Relaxed structures from a DFT study of COH adsorbed on Si-terminated tetragonal MoSi2(112)

They can include metastable forms and reference structures, such as a clean host or a free molecule. Learned potentials proposed many of the starting structures, and made any amorphous part.

A slab (CHMo24OSi60), relaxed in rev-vdW-DF2 with the first 48 atoms held:
87
Lattice="12.8556 0 0 -3.222 9.6417 0 0 0 25" pbc="T T F"
Si 3.178 3.18 6
Si 9.606 3.18 6
Si -0.039 6.394 6
Si 6.389 6.394 6
Si 3.172 9.608 6
Si 9.6 9.608 6
Si 5.609 2.397 6.673
Si 12.036 2.397 6.673
Si 2.392 5.611 6.673
Si 8.82 5.611 6.673
Si -0.825 8.825 6.673
Si 5.603 8.825 6.673
Mo 1.581 1.583 7.321
Mo 8.009 1.583 7.321
Mo 4.793 4.797 7.321
Mo 11.22 4.797 7.321
Mo 1.576 8.011 7.321
Mo 8.004 8.011 7.321
Si 3.982 0.769 7.968
Si 10.41 0.769 7.968
Si 0.765 3.983 7.968
Si 7.193 3.983 7.968
Si 3.977 7.197 7.968
Si 10.404 7.197 7.968
Si 3.196 3.199 8.641
Si 9.624 3.199 8.641
Si -0.02 6.413 8.641
Si 6.407 6.413 8.641
Si 3.191 9.627 8.641
Si 9.619 9.627 8.641
Mo 5.597 2.385 9.289
Mo 12.024 2.385 9.289
Mo 2.38 5.599 9.289
Mo 8.808 5.599 9.289
Mo -0.836 8.813 9.289
Mo 5.591 8.813 9.289
Si 1.57 1.571 9.937
Si 7.997 1.571 9.937
Si 4.781 4.785 9.937
Si 11.209 4.785 9.937
Si 1.564 7.999 9.937
Si 7.992 7.999 9.937
Si 4 0.787 10.609
Si 10.428 0.787 10.609
Si 0.784 4.001 10.609
Si 7.212 4.001 10.609
Si 3.995 7.215 10.609
Si 10.423 7.215 10.609
Mo 3.194 3.189 11.281
Mo 9.615 3.195 11.266
Mo -0.012 6.412 11.313
Mo 6.397 6.399 11.256
Mo 3.179 9.618 11.267
Mo 9.604 9.62 11.258
Si 12.033 2.396 11.844
Si 5.607 8.829 11.845
Si 5.615 2.386 11.851
Si 2.386 5.61 11.919
Si 8.822 5.607 11.857
Si -0.828 8.834 11.861
Si 4.824 4.796 12.634
Si 1.562 1.603 12.696
Si 8.003 1.582 12.734
Si 11.192 4.793 12.722
Si 1.613 8.046 12.668
Si 7.974 8.008 12.726
Mo 4.011 0.809 13.176
Mo 10.442 0.803 13.168
Mo 0.799 4.006 13.188
Mo 7.228 4.025 13.176
Mo 4.029 7.232 13.16
Mo 10.419 7.249 13.166
Si 12.78 0.015 13.843
Si -0.162 6.516 13.841
Si 3.181 3.187 13.891
Si 9.582 3.224 13.869
Si 6.358 6.41 13.856
Si 3.167 9.619 13.87
Si 5.641 2.459 14.332
Si 11.956 2.528 14.319
Si 5.584 8.93 14.328
Si 2.67 5.527 14.434
Si 8.725 5.815 14.356
Si -0.993 9.107 14.357
C 0.891 5.538 15
O 0.549 5.241 16.306
H -0.421 5.155 16.376

A slab (CHMo24OSi60), relaxed in rev-vdW-DF2 with the first 48 atoms held:
87
Lattice="12.8556 0 0 -3.222 9.6417 0 0 0 25" pbc="T T F"
Si 3.178 3.18 6
Si 9.606 3.18 6
Si -0.039 6.394 6
Si 6.389 6.394 6
Si 3.172 9.608 6
Si 9.6 9.608 6
Si 5.609 2.397 6.673
Si 12.036 2.397 6.673
Si 2.392 5.611 6.673
Si 8.82 5.611 6.673
Si -0.825 8.825 6.673
Si 5.603 8.825 6.673
Mo 1.581 1.583 7.321
Mo 8.009 1.583 7.321
Mo 4.793 4.797 7.321
Mo 11.22 4.797 7.321
Mo 1.576 8.011 7.321
Mo 8.004 8.011 7.321
Si 3.982 0.769 7.968
Si 10.41 0.769 7.968
Si 0.765 3.983 7.968
Si 7.193 3.983 7.968
Si 3.977 7.197 7.968
Si 10.404 7.197 7.968
Si 3.196 3.199 8.641
Si 9.624 3.199 8.641
Si -0.02 6.413 8.641
Si 6.407 6.413 8.641
Si 3.191 9.627 8.641
Si 9.619 9.627 8.641
Mo 5.597 2.385 9.289
Mo 12.024 2.385 9.289
Mo 2.38 5.599 9.289
Mo 8.808 5.599 9.289
Mo -0.836 8.813 9.289
Mo 5.591 8.813 9.289
Si 1.57 1.571 9.937
Si 7.997 1.571 9.937
Si 4.781 4.785 9.937
Si 11.209 4.785 9.937
Si 1.564 7.999 9.937
Si 7.992 7.999 9.937
Si 4 0.787 10.609
Si 10.428 0.787 10.609
Si 0.784 4.001 10.609
Si 7.212 4.001 10.609
Si 3.995 7.215 10.609
Si 10.423 7.215 10.609
Mo 3.187 3.194 11.266
Mo 9.623 3.189 11.281
Mo -0.031 6.399 11.256
Mo 6.417 6.412 11.32
Mo 3.176 9.62 11.258
Mo 9.606 9.617 11.267
Si 5.608 2.393 11.841
Si -0.821 8.83 11.845
Si 12.042 2.387 11.852
Si 2.394 5.607 11.855
Si 8.815 5.611 11.916
Si 5.6 8.834 11.86
Si -1.604 4.796 12.635
Si 1.575 1.581 12.73
Si 7.99 1.601 12.697
Si 4.764 4.795 12.723
Si 1.547 8.009 12.726
Si 8.037 8.043 12.673
Mo 4.015 0.804 13.169
Mo 10.439 0.809 13.176
Mo 0.801 4.025 13.175
Mo 7.23 4.004 13.186
Mo -2.398 7.233 13.159
Mo 3.99 7.25 13.163
Si 6.351 0.018 13.846
Si 3.15 3.227 13.868
Si 9.611 3.183 13.89
Si -0.069 6.411 13.857
Si 6.255 6.509 13.861
Si 9.597 9.617 13.868
Si -0.776 2.449 14.333
Si 5.512 2.556 14.312
Si -0.839 8.927 14.328
Si 9.096 5.524 14.426
Si 2.301 5.816 14.352
Si 5.433 9.103 14.353
C 7.311 5.525 15
O 6.84 5.234 16.273
H 7.57 4.874 16.81

A slab (CHMo24OSi60), relaxed in rev-vdW-DF2 with the first 48 atoms held:
87
Lattice="12.8556 0 0 -3.222 9.6417 0 0 0 25" pbc="T T F"
Si 3.178 3.18 6
Si 9.606 3.18 6
Si -0.039 6.394 6
Si 6.389 6.394 6
Si 3.172 9.608 6
Si 9.6 9.608 6
Si 5.609 2.397 6.673
Si 12.036 2.397 6.673
Si 2.392 5.611 6.673
Si 8.82 5.611 6.673
Si -0.825 8.825 6.673
Si 5.603 8.825 6.673
Mo 1.581 1.583 7.321
Mo 8.009 1.583 7.321
Mo 4.793 4.797 7.321
Mo 11.22 4.797 7.321
Mo 1.576 8.011 7.321
Mo 8.004 8.011 7.321
Si 3.982 0.769 7.968
Si 10.41 0.769 7.968
Si 0.765 3.983 7.968
Si 7.193 3.983 7.968
Si 3.977 7.197 7.968
Si 10.404 7.197 7.968
Si 3.196 3.199 8.641
Si 9.624 3.199 8.641
Si -0.02 6.413 8.641
Si 6.407 6.413 8.641
Si 3.191 9.627 8.641
Si 9.619 9.627 8.641
Mo 5.597 2.385 9.289
Mo 12.024 2.385 9.289
Mo 2.38 5.599 9.289
Mo 8.808 5.599 9.289
Mo -0.836 8.813 9.289
Mo 5.591 8.813 9.289
Si 1.57 1.571 9.937
Si 7.997 1.571 9.937
Si 4.781 4.785 9.937
Si 11.209 4.785 9.937
Si 1.564 7.999 9.937
Si 7.992 7.999 9.937
Si 4 0.787 10.609
Si 10.428 0.787 10.609
Si 0.784 4.001 10.609
Si 7.212 4.001 10.609
Si 3.995 7.215 10.609
Si 10.423 7.215 10.609
Mo 3.205 3.198 11.32
Mo 9.613 3.186 11.257
Mo -0.035 6.406 11.258
Mo 6.395 6.404 11.267
Mo 3.189 9.616 11.281
Mo 9.61 9.622 11.266
Si 8.823 5.616 11.846
Si -0.825 8.821 11.841
Si 5.604 2.397 11.916
Si 12.038 2.394 11.854
Si 2.389 5.62 11.86
Si 5.609 8.815 11.852
Si 8.04 1.583 12.635
Si 1.553 1.581 12.722
Si 4.825 4.83 12.673
Si 11.191 4.796 12.726
Si 1.557 8.03 12.697
Si 7.998 8.009 12.73
Mo 4.019 0.792 13.187
Mo 10.445 0.812 13.175
Mo 0.778 4.036 13.163
Mo 7.246 4.019 13.159
Mo 4.006 7.237 13.176
Mo 10.437 7.232 13.169
Si -0.08 6.445 13.846
Si 12.794 0.013 13.868
Si 9.575 3.197 13.857
Si 3.042 3.296 13.86
Si 6.386 6.403 13.868
Si 3.178 9.611 13.89
Si 8.806 5.711 14.328
Si 5.645 8.878 14.333
Si -0.92 8.983 14.312
Si 5.885 2.309 14.426
Si 11.946 2.6 14.351
Si 2.225 5.886 14.353
C 4.101 2.312 15
O 3.628 2.023 16.273
H 4.358 1.67 16.814
